Relaxed point defects in TeInGaO6 (P321)

Each is one defect in a periodic cell, named by the atoms that it adds and removes. Nearby atoms may have rearranged, and its site needn't be the most stable one. Unless it was free, the lattice is the bulk crystal's, which may come from another functional.

Ga in place of one O atom (Ga10In9O53Te9, charge +5), loosely relaxed in r2SCAN:
81
Lattice="8.6647 0 -4.7122 -4.3324 7.5039 -4.7122 4.3324 7.5039 4.7122" pbc="T T T"
Ga 5.636 5.297 -7.405
Ga 5.665 9.673 -7.166
Ga 1.792 7.465 -7.075
O 1.484 9.235 -6.116
O 7.247 9.291 -6.121
O 4.332 4.215 -6.03
O 0.328 6.564 -5.998
O 5.603 11.405 -5.876
O 7.157 4.402 -5.752
O 4.339 9.08 -5.814
O 5.769 6.585 -5.684
O 3.035 6.655 -5.71
Ga 5.565 4.856 -4.786
In 7.606 7.8 -4.802
In 7.222 2.544 -4.664
In 2.484 4.797 -4.686
In -1.075 7.511 -4.74
Te 4.344 7.581 -4.678
In 2.754 10.29 -4.727
In 7.129 12.207 -4.689
O 8.574 13.414 -3.668
O 7.416 0.753 -3.594
O 4.472 5.853 -3.581
O -2.898 8.159 -3.629
O 5.81 8.203 -3.613
O 3.042 8.351 -3.571
O 5.687 3.517 -3.505
O 1.273 11.057 -3.478
O 2.897 3.149 -3.424
O 0.298 8.426 -3.42
O 8.93 8.401 -3.356
O 7.21 10.541 -3.404
O 4.356 10.879 -3.415
O 5.761 13.311 -3.39
O 8.712 3.421 -3.319
O -1.348 5.811 -3.292
O 1.396 5.87 -3.244
Te 4.361 2.479 -2.403
Te 0.033 10.05 -2.447
Te 4.332 12.511 -2.381
Ga 1.318 12.783 -2.38
Ga 1.335 2.282 -2.335
Ga 10.441 7.539 -2.327
Ga 1.77 7.557 -2.28
Ga 5.63 9.743 -2.326
Te 8.674 9.985 -2.33
Te 8.83 4.948 -2.178
Te 0.022 5.02 -2.205
Ga 5.36 5.4 -1.897
O 7.102 4.584 -1.486
O 2.973 1.686 -1.378
O 0.027 11.641 -1.381
O 4.347 4.037 -1.261
O 8.876 6.603 -1.298
O 1.35 9.207 -1.304
O 10.072 9.203 -1.295
O 7.271 9.259 -1.273
O 5.535 11.467 -1.316
O 2.845 11.971 -1.309
O 1.244 3.98 -1.2
O 0.019 1.548 -1.099
O 0.256 6.581 -1.142
O 3.089 6.664 -1.107
O 11.654 6.658 -1.109
O 4.274 9.129 -1.058
O 1.457 14.212 -1.075
O 5.764 6.921 -1.027
Te 0.049 14.963 -0.064
In 2.732 4.789 0.049
In 2.758 10.319 -0.026
Te 4.321 7.597 0.08
In 7.532 7.574 0.076
O 4.309 5.956 1.07
O 5.731 8.32 1.136
O 2.939 8.387 1.097
O 2.834 3.072 1.239
O 7.274 5.804 1.283
O 9.015 8.448 1.252
O 1.256 11.013 1.326
O 1.338 5.838 1.353
O 4.326 10.946 1.431

Ga in place of one O atom (Ga10In9O53Te9, charge -1), loosely relaxed in r2SCAN:
81
Lattice="8.6647 0 -4.7122 -4.3324 7.5039 -4.7122 4.3324 7.5039 4.7122" pbc="T T T"
Ga 5.437 9.754 -7.565
Ga 5.647 5.269 -7.091
Ga 1.735 7.474 -7.082
O 4.451 4.113 -5.951
O 7.208 4.406 -6.04
O 0.228 6.554 -5.995
O 1.387 9.135 -6.039
O 7.284 9.164 -5.954
O 4.537 9.741 -5.956
O 2.898 6.511 -5.874
O 5.841 6.653 -5.827
In 6.986 12.38 -4.867
Te 4.253 7.441 -4.781
Ga 5.982 10.156 -4.807
In 7.023 2.765 -4.735
In 2.761 4.698 -4.69
In 7.548 7.345 -4.651
In -1.135 7.449 -4.737
In 2.667 10.23 -4.696
O 8.664 3.46 -3.695
O -2.909 8.16 -3.688
O 8.601 13.414 -3.7
O 7.376 0.821 -3.609
O 4.276 5.91 -3.601
O 2.826 8.373 -3.575
O 5.921 8.587 -3.635
O 1.149 10.996 -3.454
O 2.829 3.021 -3.429
O 5.556 3.491 -3.39
O -1.385 5.744 -3.445
O 1.385 5.821 -3.408
O 0.128 8.445 -3.386
O 8.899 8.494 -3.437
O 4.395 10.86 -3.388
O 5.658 13.363 -3.382
O 7.233 5.773 -3.263
O 7.221 10.733 -3.211
Ga 1.292 2.224 -2.373
Te 4.32 2.483 -2.356
Te 0.014 4.974 -2.373
Ga 10.343 7.522 -2.415
Ga 1.293 12.732 -2.398
Ga 5.588 5.245 -2.294
Ga 1.706 7.514 -2.348
Te -0.032 10.009 -2.324
Te 8.696 10.026 -2.312
Te 4.334 12.487 -2.331
Te 8.664 4.974 -2.191
Ga 5.686 9.707 -2.082
O 1.29 3.977 -1.362
O 2.915 1.672 -1.322
O 4.251 4.096 -1.321
O 0.268 6.553 -1.316
O 8.886 6.747 -1.294
O 1.357 9.182 -1.304
O 10.107 9.187 -1.343
O 0.094 11.623 -1.314
O 2.833 11.879 -1.335
O 6.964 4.455 -1.173
O 11.638 6.73 -1.16
O 7.321 9.244 -1.18
O 5.535 11.481 -1.225
O -0.012 1.574 -1.095
O 2.966 6.685 -1.082
O 5.684 6.828 -1.115
O 1.393 14.222 -1.139
O 4.245 9.094 -1.042
In 2.642 4.799 0.019
Te 4.299 7.495 0.02
In 7.504 7.479 0.043
In 2.696 10.267 0.016
O 4.277 5.901 1.069
O 5.708 8.235 1.096
O 2.977 8.354 1.096
O 7.246 5.769 1.339
O 1.35 5.938 1.271
O 8.927 8.417 1.303
O 4.352 10.855 1.308
O 1.251 11.038 1.315
O 2.74 3.147 1.407
Te 4.331 7.479 4.641

Ga in place of one O atom (Ga10In9O53Te9, charge -3), loosely relaxed in r2SCAN:
81
Lattice="8.6647 0 -4.7122 -4.3324 7.5039 -4.7122 4.3324 7.5039 4.7122" pbc="T T T"
Te 4.339 7.518 -9.405
Ga 5.67 5.307 -7.089
Ga 1.77 7.469 -7.067
Ga 5.587 9.734 -7.055
O 4.464 4.203 -6.081
O 7.2 4.392 -5.996
O 0.199 6.597 -6.037
O 1.369 9.11 -6.019
O 7.227 9.255 -6.029
O 5.656 11.462 -6.019
O 2.942 6.608 -5.882
O 5.854 6.739 -5.913
O 4.22 9.14 -5.896
In 2.68 4.557 -4.811
In 7.532 7.558 -4.802
In 7.066 2.782 -4.661
In -1.157 7.436 -4.673
Te 4.26 7.426 -4.732
In 2.76 10.238 -4.732
In 7.066 12.306 -4.74
O 3.958 5.643 -3.718
O 7.297 0.829 -3.63
O -2.941 8.255 -3.614
O 2.791 8.369 -3.634
O 8.61 13.441 -3.625
O 8.711 3.432 -3.408
O -1.401 5.717 -3.428
O 1.307 5.782 -3.446
O 7.484 5.924 -3.401
O 0.162 8.395 -3.384
O 8.898 8.453 -3.362
O 7.21 10.707 -3.415
O 4.364 10.931 -3.414
O 1.251 10.978 -3.417
O 5.693 13.329 -3.384
O 2.82 3.013 -3.33
O 5.531 3.433 -3.349
O 6.114 8.327 -3.237
Ga 5.158 5.12 -2.409
Ga 1.725 7.467 -2.372
Ga 10.435 7.521 -2.356
Te -0.02 10.004 -2.388
Te 8.705 10.086 -2.384
Te 4.258 12.541 -2.379
Ga 1.263 2.228 -2.292
Te 4.285 2.386 -2.309
Te 0.006 4.967 -2.345
Te 8.738 5.012 -2.291
Ga 5.649 9.879 -2.298
Ga 1.239 12.773 -2.348
Ga 6.358 6.962 -1.993
O 2.904 1.61 -1.266
O 1.246 3.969 -1.281
O 7.279 4.418 -1.257
O 0.231 6.557 -1.321
O 1.304 9.161 -1.293
O 10.091 9.231 -1.336
O 0.007 11.606 -1.325
O 5.468 11.558 -1.293
O 2.789 11.948 -1.309
O 4.274 3.945 -1.21
O 9.147 6.527 -1.211
O 7.323 9.64 -1.152
O 2.851 6.617 -1.104
O 11.706 6.7 -1.097
O 4.258 9.227 -1.12
O -0.064 1.608 -1.022
O 1.392 14.234 -1.039
In 2.702 4.77 0.032
Te 4.371 7.49 -0.006
In 2.745 10.243 -0.041
In 7.507 7.62 0.068
O 2.976 8.322 1.059
O 4.233 5.836 1.167
O 1.282 11.033 1.237
O 2.817 3.051 1.279
O 7.187 5.806 1.326
O 5.701 8.275 1.287
O 8.951 8.386 1.297
O 4.337 10.853 1.347
O 1.458 5.827 1.355

Ga in place of one O atom (Ga10In9O53Te9, charge +2, atomic moments summing to 0.9 μB), loosely relaxed in r2SCAN:
81
Lattice="8.6647 0 -4.7122 -4.3324 7.5039 -4.7122 4.3324 7.5039 4.7122" pbc="T T T"
Ga 5.548 9.634 -7.459
Ga 5.627 5.302 -7.113
Ga 1.753 7.536 -7.14
O 4.338 4.171 -6.067
O 1.387 9.172 -6.083
O 7.162 4.488 -6.012
O 0.299 6.574 -6.027
O 7.165 9.199 -6.009
O 3.016 6.721 -5.847
O 5.748 6.793 -5.786
O 4.431 9.221 -5.79
In -1.102 7.47 -4.789
Ga 5.865 10.135 -4.776
In 7.087 12.413 -4.791
In 7.059 2.798 -4.732
In 2.755 4.772 -4.702
In 7.593 7.314 -4.652
Te 4.323 7.486 -4.721
In 2.58 10.26 -4.713
O 7.382 0.845 -3.653
O -2.88 8.135 -3.719
O 2.986 8.374 -3.673
O 5.742 8.448 -3.698
O 8.617 13.457 -3.689
O 4.316 5.971 -3.605
O 2.82 3.081 -3.455
O 8.882 8.488 -3.464
O 8.66 3.352 -3.416
O 5.559 3.541 -3.431
O -1.404 5.8 -3.423
O 1.395 5.852 -3.41
O 0.203 8.456 -3.425
O 7.144 10.643 -3.375
O 4.42 10.848 -3.448
O 1.159 11.032 -3.428
O 5.723 13.346 -3.401
O 7.29 5.743 -3.274
Ga 1.293 2.255 -2.39
Te 4.317 2.517 -2.406
Te -0.001 5.004 -2.373
Ga 1.738 7.517 -2.364
Ga 10.365 7.537 -2.412
Te -0.038 10.012 -2.357
Te 8.685 10.039 -2.367
Te 4.343 12.517 -2.358
Ga 1.293 12.762 -2.395
Ga 5.639 5.246 -2.29
Te 8.73 4.985 -2.184
Ga 5.628 9.735 -2.049
O 2.925 1.701 -1.361
O 10.086 9.232 -1.373
O 2.851 11.891 -1.357
O 1.233 3.997 -1.32
O 4.31 4.112 -1.332
O 0.267 6.591 -1.335
O 8.91 6.729 -1.292
O 1.361 9.19 -1.344
O 7.288 9.25 -1.284
O 5.562 11.513 -1.27
O 0.013 11.622 -1.324
O 7.085 4.438 -1.194
O 11.646 6.717 -1.169
O 1.4 14.24 -1.161
O -0.017 1.615 -1.102
O 2.971 6.692 -1.104
O 5.701 6.822 -1.12
O 4.207 9.088 -1.071
In 2.686 4.784 -0.02
Te 4.302 7.495 0.014
In 7.502 7.509 0.021
In 2.697 10.277 0.016
O 4.279 5.905 1.061
O 5.708 8.272 1.06
O 2.967 8.354 1.081
O 7.267 5.783 1.314
O 1.367 5.885 1.298
O 8.936 8.448 1.255
O 4.336 10.895 1.306
O 1.211 11.065 1.264
O 2.76 3.118 1.351
Te 4.341 7.509 4.609

Ga in place of one O atom (Ga10In9O53Te9, charge +4, atomic moments summing to 0.8 μB), loosely relaxed in r2SCAN:
81
Lattice="8.6647 0 -4.7122 -4.3324 7.5039 -4.7122 4.3324 7.5039 4.7122" pbc="T T T"
Ga 5.623 5.299 -7.407
Ga 5.638 9.737 -7.16
Ga 1.79 7.469 -7.057
O 1.464 9.222 -6.095
O 7.23 9.311 -6.104
O 4.358 4.212 -6.013
O 0.325 6.57 -5.977
O 5.495 11.49 -6.016
O 7.149 4.389 -5.782
O 4.339 9.073 -5.796
O 5.774 6.588 -5.68
O 3.038 6.654 -5.696
Ga 5.6 4.868 -4.768
In 7.597 7.792 -4.8
In 7.017 12.22 -4.772
In 7.209 2.521 -4.677
In 2.517 4.796 -4.671
In -1.087 7.518 -4.722
Te 4.348 7.579 -4.658
In 2.784 10.307 -4.73
O 8.552 13.377 -3.681
O 7.401 0.733 -3.591
O 4.492 5.854 -3.563
O -2.907 8.151 -3.6
O 5.814 8.224 -3.61
O 3.04 8.353 -3.56
O 5.695 3.526 -3.479
O 1.284 11.039 -3.457
O 2.897 3.137 -3.426
O 8.694 3.348 -3.395
O 0.29 8.412 -3.396
O 8.937 8.422 -3.379
O 7.211 10.587 -3.407
O 4.382 10.891 -3.399
O 5.755 13.32 -3.371
O -1.351 5.805 -3.294
O 1.398 5.867 -3.243
Te 4.353 2.471 -2.396
Te 8.681 5.033 -2.366
Te 0.025 10.047 -2.438
Te 4.334 12.518 -2.361
Ga 1.318 12.779 -2.374
Ga 1.327 2.264 -2.333
Ga 10.443 7.522 -2.33
Ga 1.771 7.554 -2.269
Ga 5.647 9.764 -2.318
Te 8.678 10 -2.35
Te 0.02 5.014 -2.209
Ga 5.427 5.337 -1.864
O 2.963 1.674 -1.378
O 0.004 11.646 -1.385
O 4.31 4.032 -1.265
O 7.075 4.525 -1.336
O 8.917 6.621 -1.29
O 1.342 9.204 -1.291
O 10.074 9.211 -1.312
O 7.282 9.272 -1.284
O 5.541 11.481 -1.29
O 2.846 11.958 -1.299
O 1.248 3.976 -1.211
O 0.025 1.523 -1.097
O 0.248 6.57 -1.14
O 3.08 6.681 -1.098
O 11.673 6.665 -1.109
O 5.768 6.918 -1.052
O 4.287 9.134 -1.063
O 1.463 14.201 -1.061
In 7.559 7.55 0.043
In 2.763 10.303 -0.021
Te 0.054 14.943 -0.041
In 2.733 4.792 0.057
Te 4.336 7.594 0.068
O 4.349 5.95 1.049
O 5.752 8.318 1.118
O 2.97 8.394 1.106
O 2.848 3.049 1.217
O 7.277 5.82 1.316
O 9.012 8.451 1.251
O 1.269 11.017 1.321
O 1.47 5.864 1.361
O 4.329 10.938 1.43

Ga in place of one Te atom (Ga10In9O54Te8, charge -3), loosely relaxed in r2SCAN:
81
Lattice="8.6647 0 -4.7122 -4.3324 7.5039 -4.7122 4.3324 7.5039 4.7122" pbc="T T T"
Ga 5.62 5.283 -7.081
Ga 1.722 7.518 -7.057
Ga 5.581 9.85 -7.065
O 4.357 4.142 -6.053
O 7.281 9.137 -6.069
O 7.162 4.436 -6.024
O 1.365 9.19 -6.044
O 5.577 11.428 -5.973
O 0.243 6.585 -5.95
O 2.962 6.675 -5.784
O 5.702 6.753 -5.809
O 4.251 9.055 -5.817
In 2.788 10.343 -4.782
In 6.978 12.25 -4.781
In 2.78 4.752 -4.696
In -1.174 7.534 -4.696
Te 4.327 7.516 -4.708
Te 8.656 14.994 -4.707
In 7.144 2.808 -4.644
In 7.526 7.415 -4.643
O 7.277 0.793 -3.645
O 4.279 5.943 -3.61
O -2.956 8.236 -3.61
O 5.714 8.307 -3.646
O 2.977 8.36 -3.634
O 8.6 13.404 -3.633
O 5.516 3.498 -3.466
O 8.938 8.481 -3.465
O 2.806 3.06 -3.443
O 8.7 3.339 -3.411
O -1.401 5.808 -3.382
O 1.4 5.813 -3.381
O 7.207 5.8 -3.412
O 0.277 8.403 -3.443
O 7.18 10.616 -3.398
O 1.271 10.983 -3.398
O 4.345 10.889 -3.316
O 5.725 13.324 -3.317
Ga 1.279 2.224 -2.368
Te 4.308 2.515 -2.38
Ga 5.739 5.247 -2.355
Ga 10.341 7.412 -2.356
Ga 1.766 7.499 -2.369
Te 0 9.976 -2.379
Te 8.69 10.019 -2.38
Te 0.001 5.002 -2.331
Ga 8.664 5.002 -2.342
Ga 5.65 9.755 -2.344
Te 4.332 12.506 -2.287
Ga 1.292 12.739 -2.343
O 4.273 4.133 -1.358
O 10.109 9.241 -1.358
O 2.899 1.701 -1.341
O 1.243 3.984 -1.311
O 7.108 4.465 -1.26
O 0.26 6.589 -1.313
O 8.978 6.62 -1.262
O 1.411 9.163 -1.342
O 7.277 9.229 -1.331
O 0.023 11.594 -1.33
O 5.582 11.504 -1.239
O 2.84 11.924 -1.239
O -0.035 1.56 -1.096
O 2.997 6.692 -1.097
O 11.695 6.655 -1.106
O 5.718 6.798 -1.105
O 4.302 9.103 -1.071
O 1.401 14.233 -1.071
In 7.563 7.42 -0.07
Te 4.346 7.499 0.004
In 2.727 10.224 0.016
In 2.66 4.782 0.069
O 4.337 5.903 1.068
O 5.752 8.247 1.079
O 3.009 8.329 1.103
O 2.875 3.027 1.249
O 1.419 5.865 1.299
O 8.876 8.413 1.313
O 4.334 10.887 1.332
O 1.248 11.045 1.269
O 7.258 5.799 1.396

Ga in place of one Te atom (Ga10In9O54Te8, charge -2, atomic moments summing to 0.8 μB), loosely relaxed in r2SCAN:
81
Lattice="8.6647 0 -4.7122 -4.3324 7.5039 -4.7122 4.3324 7.5039 4.7122" pbc="T T T"
Ga 5.622 5.28 -7.072
Ga 1.728 7.514 -7.061
Ga 5.59 9.816 -7.081
O 4.353 4.136 -6.054
O 7.268 9.153 -6.072
O 7.162 4.445 -5.995
O 0.246 6.583 -5.968
O 1.367 9.186 -6.049
O 5.608 11.461 -6.013
O 2.966 6.679 -5.786
O 5.704 6.756 -5.804
O 4.265 9.074 -5.806
In 2.763 10.315 -4.764
In 7.021 12.248 -4.755
In 7.122 2.783 -4.661
In 2.768 4.753 -4.698
In -1.165 7.522 -4.701
Te 4.326 7.518 -4.707
In 7.513 7.453 -4.663
Te 8.657 14.996 -4.707
O 7.286 0.796 -3.639
O 4.277 5.942 -3.613
O -2.949 8.235 -3.616
O 5.712 8.3 -3.639
O 2.975 8.357 -3.631
O 8.607 13.408 -3.63
O 5.526 3.506 -3.463
O 8.939 8.467 -3.46
O 2.809 3.064 -3.438
O 8.665 3.33 -3.382
O -1.399 5.808 -3.365
O 1.399 5.812 -3.365
O 7.21 5.841 -3.382
O 0.273 8.402 -3.436
O 7.181 10.602 -3.409
O 1.259 10.991 -3.41
O 4.357 10.894 -3.349
O 5.719 13.33 -3.345
Ga 1.282 2.226 -2.362
Te 4.313 2.512 -2.385
Ga 8.646 4.999 -2.352
Ga 5.707 5.25 -2.359
Ga 10.358 7.44 -2.355
Ga 1.763 7.5 -2.361
Te -0.001 9.98 -2.382
Te 8.687 10.016 -2.382
Te 0.002 5.002 -2.313
Ga 5.645 9.753 -2.347
Te 4.333 12.505 -2.305
Ga 1.293 12.745 -2.348
O 4.291 4.132 -1.36
O 10.1 9.227 -1.356
O 2.908 1.7 -1.342
O 1.239 3.979 -1.286
O 7.112 4.427 -1.289
O 0.27 6.583 -1.279
O 8.933 6.63 -1.297
O 1.406 9.17 -1.341
O 7.274 9.227 -1.336
O 5.582 11.504 -1.257
O 0.023 11.598 -1.335
O 2.842 11.924 -1.257
O -0.036 1.561 -1.092
O 2.997 6.688 -1.09
O 11.672 6.66 -1.093
O 5.723 6.779 -1.095
O 4.301 9.099 -1.072
O 1.398 14.235 -1.073
In 2.7 4.767 0.045
Te 4.346 7.501 0.005
In 7.548 7.451 -0.05
In 2.733 10.234 0.014
O 4.33 5.908 1.073
O 3.005 8.329 1.101
O 5.748 8.25 1.082
O 2.865 3.031 1.252
O 1.451 5.827 1.344
O 8.889 8.418 1.3
O 4.333 10.89 1.347
O 1.251 11.042 1.275
O 7.258 5.791 1.369

Te in place of one O atom (Ga9In9O53Te10, charge +2), loosely relaxed in r2SCAN:
81
Lattice="8.6647 0 -4.7122 -4.3324 7.5039 -4.7122 4.3324 7.5039 4.7122" pbc="T T T"
Ga 5.61 5.25 -7.265
Ga 1.715 7.514 -7.06
Ga 5.636 9.715 -7.071
O 1.463 9.232 -6.052
O 4.42 4.185 -5.955
O 0.253 6.583 -5.969
O 7.223 9.219 -6.015
O 5.56 11.447 -5.971
O 7.078 4.367 -5.882
O 2.945 6.703 -5.824
O 5.732 6.617 -5.67
O 4.328 9.1 -5.725
In 7.184 2.541 -4.7
In 2.57 4.777 -4.699
In -1.117 7.534 -4.685
Te 4.232 7.533 -4.699
In 7.57 7.653 -4.687
In 2.705 10.293 -4.663
In 7.014 12.23 -4.691
Ga 5.782 5.016 -4.481
O 4.202 5.849 -3.779
O 7.372 0.759 -3.574
O 7.391 5.757 -3.567
O 2.944 8.33 -3.577
O 8.563 13.372 -3.61
O 5.675 3.447 -3.506
O 5.681 8.143 -3.489
O -2.929 8.166 -3.542
O 4.646 0.996 -3.368
O 2.877 3.157 -3.362
O 0.257 8.421 -3.368
O 7.172 10.575 -3.359
O 4.333 10.889 -3.359
O 1.247 11.021 -3.354
O 5.683 13.332 -3.363
O 8.661 3.339 -3.316
O -1.406 5.77 -3.325
O 1.35 5.831 -3.293
O 8.918 8.43 -3.337
Ga 1.342 2.259 -2.303
Te 4.371 2.591 -2.308
Te 8.745 4.985 -2.345
Ga 1.709 7.504 -2.257
Ga 10.429 7.477 -2.304
Ga 5.601 9.777 -2.292
Te -0.011 10.012 -2.343
Te 8.676 10.014 -2.307
Te 4.289 12.521 -2.322
Ga 1.267 12.751 -2.28
Te -0.016 4.996 -2.243
Te 5.897 6.185 -1.607
O 2.967 1.715 -1.31
O 9 6.552 -1.282
O 1.34 9.176 -1.256
O 10.051 9.163 -1.279
O 5.517 11.493 -1.268
O -0.011 11.598 -1.27
O 1.189 3.97 -1.189
O 4.401 4.063 -1.165
O 7.194 4.54 -1.221
O 0.182 6.577 -1.229
O 7.258 9.294 -1.246
O 2.822 11.936 -1.249
O 0.03 1.52 -1.041
O 2.857 6.698 -0.961
O 11.672 6.655 -1.045
O 4.281 9.09 -1.033
O 1.441 14.2 -1.001
In 2.768 4.721 0.018
In 2.751 10.265 0.012
Te 0.036 14.942 0.029
In 7.612 7.611 0.118
Te 4.284 7.508 0.154
O 4.231 5.892 1.24
O 5.737 8.3 1.189
O 2.972 8.383 1.191
O 2.821 3.038 1.314
O 1.445 5.802 1.345
O 1.239 10.995 1.318
O 7.216 5.811 1.37
O 4.317 10.897 1.428

Te in place of one O atom (Ga9In9O53Te10, charge +4), loosely relaxed in r2SCAN:
81
Lattice="8.6647 0 -4.7122 -4.3324 7.5039 -4.7122 4.3324 7.5039 4.7122" pbc="T T T"
Ga 5.618 9.8 -7.257
Ga 5.534 5.22 -7.204
Ga 1.698 7.492 -7.14
O 7.224 9.353 -6.234
O 4.3 4.152 -6.071
O 0.22 6.57 -6.077
O 1.411 9.219 -6.108
O 5.525 11.487 -6.087
O 4.361 9.03 -5.889
O 2.938 6.671 -5.846
O 7.057 4.466 -5.707
O 5.725 6.573 -5.688
In 7.21 2.518 -4.782
In 2.563 4.742 -4.763
Te 4.254 7.526 -4.793
In 7.605 7.949 -4.845
In 2.891 10.151 -4.785
In 7.004 12.223 -4.801
In -1.107 7.496 -4.72
Te 6.063 5.276 -3.933
O 4.189 5.851 -3.723
O 5.74 8.139 -3.684
O 8.578 13.347 -3.678
O 7.339 0.73 -3.645
O 5.568 3.449 -3.647
O -2.912 8.165 -3.6
O 3.003 8.317 -3.634
O 1.324 11.064 -3.603
O 8.668 3.313 -3.458
O 0.292 8.43 -3.476
O 7.197 10.496 -3.529
O 4.607 1 -3.445
O 2.833 3.146 -3.388
O 8.944 8.406 -3.389
O 4.391 10.867 -3.446
O 5.711 13.311 -3.428
O -1.46 5.789 -3.274
O 1.333 5.858 -3.319
Te 0.018 10.08 -2.554
Ga 1.277 2.247 -2.372
Te 8.712 5.102 -2.401
Ga 5.644 9.742 -2.412
Te 8.667 10.013 -2.378
Te 4.314 12.492 -2.423
Te 4.286 2.513 -2.329
Te -0.037 5.042 -2.265
Ga 1.729 7.541 -2.328
Ga 10.485 7.518 -2.31
Ga 1.312 12.819 -2.22
O 1.334 9.247 -1.397
O 10.068 9.193 -1.352
O 7.24 9.259 -1.355
O 0.018 11.642 -1.45
O 2.901 1.693 -1.346
O 4.3 4.134 -1.321
O 7.107 4.326 -1.269
O 5.519 11.473 -1.345
O 2.833 11.932 -1.345
O 1.15 3.984 -1.248
O 0.2 6.606 -1.179
O 9.021 6.634 -1.204
O 4.278 9.137 -1.158
O 0.023 1.476 -1.129
O 11.758 6.628 -1.142
O 3.006 6.731 -1.112
O 5.773 6.793 -1.071
O 1.478 14.245 -1.049
Ga 5.698 5.03 -0.357
In 2.62 4.839 -0.061
Te 4.346 7.618 -0.04
In 7.58 7.606 -0.027
In 2.73 10.286 -0.038
Te 0.048 14.933 0.002
O 4.458 5.873 0.929
O 2.872 3.101 1.105
O 5.742 8.321 1.056
O 3.012 8.378 1.069
O 7.19 5.768 1.226
O 1.264 11.004 1.293
O 1.607 5.885 1.405
O 4.243 10.926 1.426

Te in place of one O atom (Ga9In9O53Te10, charge +6), loosely relaxed in r2SCAN:
81
Lattice="8.6647 0 -4.7122 -4.3324 7.5039 -4.7122 4.3324 7.5039 4.7122" pbc="T T T"
Ga 5.581 5.288 -7.195
Ga 5.589 9.702 -7.063
Ga 1.788 7.491 -7.031
O 0.22 6.584 -6.038
O 1.415 9.208 -5.996
O 7.243 9.221 -6.038
O 5.563 11.466 -6.013
O 4.397 4.165 -5.925
O 7.105 4.399 -5.849
O 2.968 6.666 -5.759
O 4.335 8.986 -5.756
O 5.771 6.563 -5.637
In 7.182 2.55 -4.744
In 2.583 4.766 -4.686
Te 4.319 7.447 -4.651
Te -4.301 7.47 -4.689
In -1.105 7.537 -4.692
In 7.027 12.242 -4.72
In 7.565 7.632 -4.622
In 2.832 9.993 -4.584
Ga 5.826 5.012 -4.35
O 4.275 5.82 -3.651
O 1.348 11.315 -3.744
O 8.593 13.377 -3.664
O 7.377 0.78 -3.583
O -2.915 8.198 -3.571
O 5.719 8.196 -3.552
O 3.032 8.238 -3.498
O 0.323 8.502 -3.458
O 4.696 0.937 -3.357
O 2.896 3.085 -3.398
O 5.699 3.405 -3.438
O 8.695 3.376 -3.385
O 7.277 5.786 -3.373
O 7.181 10.606 -3.38
O 4.361 10.891 -3.397
O 9.896 11.043 -3.362
O 5.715 13.351 -3.407
O -1.421 5.789 -3.329
O 1.353 5.852 -3.296
O 8.934 8.467 -3.34
Te 4.385 2.504 -2.353
Te 8.679 4.975 -2.353
Ga 5.621 9.763 -2.374
Te -0.066 10.004 -2.372
Te 4.356 12.52 -2.382
Ga 1.346 2.295 -2.298
Te -0.034 5.03 -2.256
Ga 1.71 7.513 -2.3
Te 8.655 10.045 -2.311
Ga 10.313 7.511 -2.195
Ga 1.308 12.848 -2.178
O 1.439 9.319 -1.412
O 0.035 11.645 -1.414
O 2.817 11.981 -1.382
O 2.963 1.729 -1.328
O 7.199 9.234 -1.312
O 5.512 11.483 -1.285
O 1.193 3.99 -1.235
O 4.305 4.148 -1.229
O 7.234 4.172 -1.206
O 8.787 6.523 -1.24
O 0.251 6.618 -1.209
O 9.95 9.152 -1.199
O 0.022 1.525 -1.098
O 11.676 6.662 -1.098
O 3.027 6.719 -0.992
O 4.238 9.132 -1.04
O 1.451 14.293 -1.047
Te 5.776 5.179 -0.479
In 2.711 10.449 0.024
In 2.55 4.783 0.07
In 7.656 7.742 0.072
Te 4.112 7.73 0.19
O 4.366 5.953 1.028
O 5.719 8.247 1.043
O 7.183 5.859 1.178
O 2.841 3.077 1.258
O 2.856 8.497 1.254
O 1.39 5.891 1.409
O 4.329 10.919 1.404

Te in place of one O atom (Ga9In9O53Te10, charge +3, atomic moments summing to 0.8 μB), loosely relaxed in r2SCAN:
81
Lattice="8.6647 0 -4.7122 -4.3324 7.5039 -4.7122 4.3324 7.5039 4.7122" pbc="T T T"
Ga 1.702 7.491 -7.164
Ga 5.644 9.794 -7.216
Ga 5.606 5.225 -7.141
O 7.257 9.291 -6.177
O 4.288 4.121 -6.123
O 0.2 6.576 -6.114
O 1.392 9.176 -6.086
O 5.57 11.503 -6.079
O 7.146 4.453 -6.001
O 2.941 6.662 -5.929
O 4.364 9.064 -5.89
O 5.754 6.69 -5.841
Te 4.304 7.472 -4.899
In 7.545 7.704 -4.893
In 7.164 2.702 -4.818
In 2.595 4.685 -4.826
In 2.849 10.071 -4.761
In 7.045 12.257 -4.769
Te -4.315 7.506 -4.696
In -1.107 7.502 -4.721
O 4.106 5.854 -3.818
O 7.301 0.826 -3.669
O 5.721 8.073 -3.666
O 3.037 8.249 -3.693
O 8.618 13.401 -3.671
O -2.912 8.233 -3.629
O 8.725 3.343 -3.477
O 5.564 3.495 -3.534
O 0.311 8.435 -3.489
O 8.889 8.388 -3.451
O 7.138 10.516 -3.539
O 1.334 11.033 -3.54
O 5.68 13.314 -3.46
O 4.613 1 -3.45
O 2.864 3.134 -3.39
O -1.424 5.8 -3.408
O 1.369 5.836 -3.403
O 4.342 10.855 -3.444
Te 5.846 5.379 -3.067
Te 0.024 10.037 -2.495
Te 8.642 10.011 -2.451
Ga 1.278 2.26 -2.364
Te -0.031 5.012 -2.372
Te 8.758 5.084 -2.418
Ga 1.765 7.495 -2.383
Ga 5.621 9.714 -2.447
Te 4.301 12.487 -2.431
Te 4.299 2.5 -2.321
Ga 10.455 7.548 -2.301
Ga 1.277 12.839 -2.112
O 1.406 9.225 -1.427
O 7.223 9.245 -1.395
O 10.044 9.227 -1.387
O 5.503 11.46 -1.378
O 0.023 11.615 -1.399
O 2.905 1.695 -1.338
O 1.191 3.985 -1.326
O 0.268 6.576 -1.275
O 2.823 11.953 -1.335
O 4.331 4.102 -1.231
O 7.099 4.309 -1.188
O 9.014 6.654 -1.225
O 4.282 9.105 -1.152
O -0.023 1.545 -1.125
O 3.046 6.701 -1.108
O 11.744 6.66 -1.133
O 1.445 14.326 -1.063
O 5.789 6.771 -0.961
In 2.606 4.805 -0.067
Ga 5.749 5 -0.129
Te 4.327 7.615 0.007
In 7.592 7.643 -0.029
In 2.737 10.29 -0.041
O 4.427 5.875 1.007
O 5.737 8.322 1.081
O 2.986 8.382 1.082
O 2.891 3.108 1.167
O 7.157 5.777 1.237
O 1.221 11.015 1.217
O 4.338 10.909 1.292
O 1.593 5.904 1.376
